Relaxed structures: I41/amd Sn(100) on C2/m CuAl(001)

4 cells of Sn(100) on 3 of CuAl(001), with [012] along [1-30]; the film is strained by +2.2% and −4.3% in the plane and +0.7% along its normal. The learned potential PET-MAD placed the film on the substrate, for up to three pairs of terminations. DFT then relaxed up to 6 Å on each side of the interface, with the rest of the substrate held and the rest of the film rigid, and the same atoms of each slab alone.

The interface (Al45Cu45Sn32), relaxed in r2SCAN+rVV10:
122
Lattice="6.0933 5.966 0 -6.0933 5.966 0 0 0 40.32" pbc="T T F"
Cu -0.007 0.29 7.101
Cu -2.038 6.256 7.101
Cu 2.024 6.256 7.101
Al -4.069 7.652 7.095
Al -0.007 7.652 7.095
Al 4.055 7.652 7.095
Al -4.068 4.882 7.241
Al -0.006 4.882 7.241
Al 4.056 4.882 7.241
Cu -0.005 2.494 8.246
Cu -2.036 8.46 8.246
Cu 2.026 8.46 8.246
Cu -2.036 4.038 8.292
Cu 2.026 4.038 8.292
Cu -0.005 10.004 8.292
Al 0 0.186 9.588
Al -2.031 6.152 9.588
Al 2.031 6.152 9.588
Al -2.032 2.207 9.833
Al 2.03 2.207 9.833
Al -0.001 8.173 9.833
Al -4.066 4.18 10.079
Al -0.004 4.18 10.079
Al 4.058 4.18 10.079
Cu -0.001 1.933 11.327
Cu -4.064 6.29 11.294
Cu -0.002 6.29 11.294
Cu 4.061 6.29 11.294
Cu -2.033 7.899 11.327
Cu 2.03 7.899 11.327
Al -2.031 2.684 12.634
Al 2.031 2.684 12.634
Cu -4.062 4.128 12.609
Cu 0 4.128 12.609
Cu 4.062 4.128 12.609
Al -2.031 5.571 12.583
Al 2.031 5.571 12.583
Al 0 8.65 12.634
Al 0 11.537 12.583
Cu -4.062 6.315 13.886
Cu 0 6.315 13.886
Cu 4.062 6.315 13.886
Cu 0 1.987 13.954
Cu -2.031 7.953 13.954
Cu 2.031 7.953 13.954
Al -4.062 4.069 15.198
Al 0 4.069 15.198
Al 4.062 4.069 15.198
Al 0 0.113 15.414
Al -2.031 6.079 15.414
Al 2.031 6.079 15.414
Al -2.031 2.123 15.629
Al 2.031 2.123 15.629
Al 0 8.088 15.629
Cu -2.031 4.204 16.873
Cu 2.031 4.204 16.873
Cu -4.062 5.842 16.941
Cu 0 5.842 16.941
Cu 4.062 5.842 16.941
Cu 0 10.17 16.873
Al 0.009 0.613 18.232
Cu -2.028 2.067 18.224
Cu 2.033 2.069 18.222
Al -0.001 3.535 18.226
Al -2.035 6.575 18.235
Al 2.027 6.568 18.235
Cu -0.003 8.034 18.213
Al -2.031 9.501 18.245
Al 2.033 9.49 18.216
Cu -2.036 4.234 19.508
Cu 2.027 4.231 19.532
Cu 4.083 5.896 19.542
Cu 0.004 10.215 19.508
Cu -4.058 5.881 19.568
Cu -0.022 5.894 19.554
Al 2.03 1.99 20.843
Al -2.004 1.983 20.908
Al -0.03 7.974 20.859
Al -4.054 4.043 21.095
Al -0.059 4.093 21.125
Al 4.114 4.114 21.144
Al 2.049 6.063 21.145
Al 0.011 0.066 21.25
Al -2.059 6.027 21.268
Cu 2.026 3.884 22.332
Cu 2.006 8.059 22.411
Cu 0.078 2.147 22.5
Cu -2.08 8.121 22.532
Cu -2.078 3.797 22.608
Cu 0.053 9.782 22.556
Sn 1.309 5.942 23.921
Sn -1.673 5.946 24.197
Sn -5.389 5.963 24.171
Sn 1.96 2.776 24.636
Sn 1.998 9.216 24.708
Sn -1.16 2.694 24.826
Sn -1.16 9.044 24.837
Sn 3.96 5.875 25.116
Sn -2.679 5.914 27.134
Sn -5.662 5.891 27.47
Sn -0.061 2.904 27.631
Sn -0.051 8.888 27.63
Sn 0.262 5.877 27.855
Sn 3.235 5.907 27.882
Sn -3.116 8.836 27.908
Sn 2.983 8.963 27.915
Sn -1.317 2.9 30.713
Sn 1.73 2.9 30.713
Sn -4.698 5.886 30.716
Sn -1.651 5.886 30.716
Sn 1.396 5.886 30.716
Sn 4.442 5.886 30.716
Sn -1.317 8.866 30.713
Sn 1.73 8.866 30.713
Sn -0.089 2.91 33.527
Sn 2.957 2.91 33.527
Sn -5.992 5.892 33.522
Sn -2.946 5.892 33.522
Sn 0.101 5.892 33.522
Sn 3.148 5.892 33.522
Sn -0.089 8.876 33.527
Sn 2.957 8.876 33.527

The strained slab of I41/amd Sn(100) alone (Sn32), relaxed in r2SCAN+rVV10:
32
Lattice="6.0933 5.966 0 -6.0933 5.966 0 0 0 21.6" pbc="T T F"
Sn -1.538 2.895 6.628
Sn 1.508 2.895 6.628
Sn -4.541 5.878 6.627
Sn -1.494 5.878 6.627
Sn 1.553 5.878 6.627
Sn 4.599 5.878 6.627
Sn -1.538 8.861 6.628
Sn 1.508 8.861 6.628
Sn -0.079 2.893 9.339
Sn -5.998 5.877 9.337
Sn -2.952 5.877 9.337
Sn 0.095 5.877 9.337
Sn 3.142 5.877 9.337
Sn -3.125 8.859 9.339
Sn -0.079 8.859 9.339
Sn 2.968 8.859 9.339
Sn -1.339 2.884 12.28
Sn 1.708 2.884 12.28
Sn -4.719 5.87 12.283
Sn -1.673 5.87 12.283
Sn 1.374 5.87 12.283
Sn 4.42 5.87 12.283
Sn -1.339 8.85 12.28
Sn 1.708 8.85 12.28
Sn -0.111 2.894 15.094
Sn 2.936 2.894 15.094
Sn -2.967 5.876 15.089
Sn 0.079 5.876 15.089
Sn 3.126 5.876 15.089
Sn -0.111 8.86 15.094
Sn 2.936 8.86 15.094
Sn 0.079 11.842 15.089

The interface (Al45Cu45Sn32), relaxed in r2SCAN+rVV10:
122
Lattice="6.0933 5.966 0 -6.0933 5.966 0 0 0 40.32" pbc="T T F"
Al -0.003 0.045 7.027
Al -2.037 2.29 7.036
Al 2.025 2.29 7.036
Al -2.034 6.011 7.027
Al 2.028 6.011 7.027
Al -0.006 8.256 7.036
Al -4.069 4.137 7.392
Al -0.007 4.137 7.392
Al 4.056 4.137 7.392
Cu -0.003 1.963 8.628
Cu -4.064 6.32 8.591
Cu -0.002 6.32 8.591
Cu 4.061 6.32 8.591
Cu -2.034 7.929 8.628
Cu 2.028 7.929 8.628
Al -2.033 2.708 9.938
Al 2.029 2.708 9.938
Al -2.033 5.584 9.902
Al 2.029 5.584 9.902
Al -0.002 8.674 9.938
Al -0.002 11.55 9.902
Cu -4.066 4.15 9.968
Cu -0.004 4.15 9.968
Cu 4.058 4.15 9.968
Cu -4.064 6.332 11.227
Cu -0.002 6.332 11.227
Cu 4.06 6.332 11.227
Cu -0.002 1.979 11.251
Cu -2.033 7.945 11.251
Cu 2.029 7.945 11.251
Al -4.062 4.069 12.498
Al 0 4.069 12.498
Al 4.062 4.069 12.498
Al 0 0.113 12.714
Al -2.031 6.079 12.714
Al 2.031 6.079 12.714
Al -2.031 2.123 12.929
Al 2.031 2.123 12.929
Al 0 8.088 12.929
Cu -2.031 4.204 14.173
Cu 2.031 4.204 14.173
Cu -4.062 5.842 14.241
Cu 0 5.842 14.241
Cu 4.062 5.842 14.241
Cu 0 10.17 14.173
Al 0 0.62 15.544
Cu -2.031 2.064 15.519
Cu 2.031 2.064 15.519
Al 0 3.508 15.493
Al -2.031 6.586 15.544
Al 2.031 6.586 15.544
Cu 0 8.03 15.519
Al -2.031 9.474 15.493
Al 2.031 9.474 15.493
Cu -2.031 4.252 16.797
Cu 2.031 4.252 16.797
Cu 0 10.218 16.797
Cu -4.062 5.889 16.864
Cu 0 5.889 16.864
Cu 4.062 5.889 16.864
Al -2.035 2.001 18.107
Al 2.032 2.003 18.108
Al -0.012 7.976 18.115
Al -4.078 4.019 18.327
Al 0.002 4.017 18.332
Al 4.068 4.013 18.319
Al -2.045 6.022 18.529
Al -0.002 0.044 18.581
Al 2.031 6.017 18.565
Cu -0.014 2.148 19.822
Cu -2.039 3.795 19.801
Cu -2.039 8.098 19.763
Cu 2.027 8.113 19.812
Cu 2.032 3.776 19.85
Cu -0.013 9.737 19.875
Cu -2.011 5.959 21.084
Cu 2.016 5.963 21.139
Al -4.089 7.401 21.137
Al 4.05 7.418 21.146
Al -4.093 4.532 21.17
Al 0.001 4.508 21.195
Al 4.053 4.524 21.161
Cu 6.067 5.964 21.19
Al 0.001 7.422 21.177
Cu -2.055 3.767 22.337
Cu -2.054 8.18 22.279
Cu 2.024 3.674 22.391
Cu 2.023 8.254 22.365
Cu -0.043 2.242 22.454
Cu -0.048 9.692 22.494
Sn -2.748 6.004 23.678
Sn 2.316 5.953 23.793
Sn -5.742 5.964 23.985
Sn -2.059 2.329 24.477
Sn -2.075 9.503 24.489
Sn 0.813 3.284 24.755
Sn 0.831 8.612 24.751
Sn -0.359 5.939 25.324
Sn -5.026 5.935 26.957
Sn -2.009 2.894 27.482
Sn -2.004 8.95 27.5
Sn 1.091 2.877 27.79
Sn 1.086 8.989 27.794
Sn -2.058 5.912 27.9
Sn 1.247 5.922 27.92
Sn 4.337 5.924 28
Sn -0.037 2.932 30.744
Sn -3.418 5.918 30.746
Sn -0.371 5.918 30.746
Sn 2.675 5.918 30.746
Sn 5.722 5.918 30.746
Sn -3.084 8.898 30.744
Sn -0.037 8.898 30.744
Sn 3.009 8.898 30.744
Sn -1.856 2.942 33.557
Sn 1.19 2.942 33.557
Sn -4.713 5.924 33.553
Sn -1.666 5.924 33.553
Sn 1.381 5.924 33.553
Sn 4.427 5.924 33.553
Sn -1.856 8.908 33.557
Sn 1.19 8.908 33.557

The interface (Al45Cu45Sn32), relaxed in r2SCAN+rVV10:
122
Lattice="6.0933 5.966 0 -6.0933 5.966 0 0 0 40.32" pbc="T T F"
Cu -0.001 2.421 6.964
Cu -2.035 4.031 7.012
Cu 2.027 4.031 7.012
Cu -2.032 8.387 6.964
Cu 2.03 8.387 6.964
Cu -0.004 9.997 7.012
Al -0.003 0.181 8.09
Al -2.034 6.147 8.09
Al 2.028 6.147 8.09
Al -2.033 2.011 8.162
Al 2.029 2.011 8.162
Al -0.002 7.977 8.162
Al -4.068 4.26 8.5
Al -0.006 4.26 8.5
Al 4.056 4.26 8.5
Cu -0.002 1.959 9.828
Cu -4.064 6.312 9.83
Cu -0.002 6.312 9.83
Cu 4.061 6.312 9.83
Cu -2.034 7.925 9.828
Cu 2.029 7.925 9.828
Al -2.032 2.704 11.104
Al 2.03 2.704 11.104
Cu -4.065 4.131 11.093
Cu -0.003 4.131 11.093
Cu 4.059 4.131 11.093
Al -2.031 5.558 11.051
Al 2.031 5.558 11.051
Al -0.001 8.67 11.104
Al 0 11.524 11.051
Cu 0 1.987 12.425
Cu -4.062 6.315 12.358
Cu 0 6.315 12.358
Cu 4.062 6.315 12.358
Cu -2.031 7.953 12.425
Cu 2.031 7.953 12.425
Al -4.062 4.069 13.669
Al 0 4.069 13.669
Al 4.062 4.069 13.669
Al 0 0.113 13.885
Al -2.031 6.079 13.885
Al 2.031 6.079 13.885
Al -2.031 2.123 14.1
Al 2.031 2.123 14.1
Al 0 8.088 14.1
Cu -2.031 4.204 15.344
Cu 2.031 4.204 15.344
Cu 0 10.17 15.344
Cu -4.062 5.842 15.412
Cu 0 5.842 15.412
Cu 4.062 5.842 15.412
Al 0 0.62 16.716
Cu -2.031 2.064 16.69
Cu 2.031 2.064 16.69
Al 0 3.508 16.664
Al -2.031 6.586 16.716
Al 2.031 6.586 16.716
Cu 0 8.03 16.69
Al -2.031 9.474 16.664
Al 2.031 9.474 16.664
Cu 2.031 4.247 17.98
Cu -2.031 4.265 17.981
Cu -4.059 5.882 18.041
Cu 0 5.883 18.039
Cu 4.061 5.881 18.024
Cu 0.001 10.212 17.983
Al -2.022 2.018 19.28
Al 2.033 2.01 19.273
Al -0.012 7.966 19.282
Al -4.05 3.997 19.507
Al -0.01 4.017 19.52
Al 4.061 4.004 19.513
Al -0.002 0.051 19.723
Al 2.039 6.022 19.72
Al -2.041 6.002 19.812
Cu -0.02 2.139 20.971
Cu 2.039 3.767 21.024
Cu 2.046 8.103 20.989
Cu -0.012 9.729 21.01
Cu -2.026 3.769 21.118
Cu -2.024 8.103 21.052
Cu 2.06 5.944 22.194
Cu -0.011 11.906 22.198
Al -4.112 4.383 22.335
Al 4.074 7.436 22.338
Al -4.111 7.489 22.282
Al 0.04 7.483 22.349
Al 0.043 4.405 22.379
Al 4.069 4.45 22.358
Cu -2.045 5.949 22.382
Sn -3.699 5.954 24.748
Sn -1.738 2.873 24.849
Sn 1.28 3.03 24.768
Sn 2.391 5.916 24.812
Sn 5.479 5.92 24.793
Sn 1.28 8.851 24.777
Sn -1.722 8.995 24.839
Sn -0.743 5.902 24.88
Sn 0.776 2.961 27.695
Sn 0.775 8.936 27.701
Sn -2.281 2.934 27.773
Sn -2.833 5.938 27.797
Sn 3.219 5.941 27.778
Sn -5.925 5.954 27.788
Sn -2.284 8.941 27.769
Sn 0.203 5.953 27.851
Sn -1.252 2.954 30.731
Sn 1.795 2.954 30.731
Sn -3.964 5.933 30.728
Sn -0.918 5.933 30.728
Sn 2.129 5.933 30.728
Sn 5.176 5.933 30.728
Sn -1.252 8.919 30.731
Sn 1.795 8.919 30.731
Sn -2.546 2.959 33.537
Sn 0.5 2.959 33.537
Sn -5.783 5.943 33.542
Sn -2.737 5.943 33.542
Sn 0.31 5.943 33.542
Sn 3.357 5.943 33.542
Sn -2.546 8.925 33.537
Sn 0.5 8.925 33.537
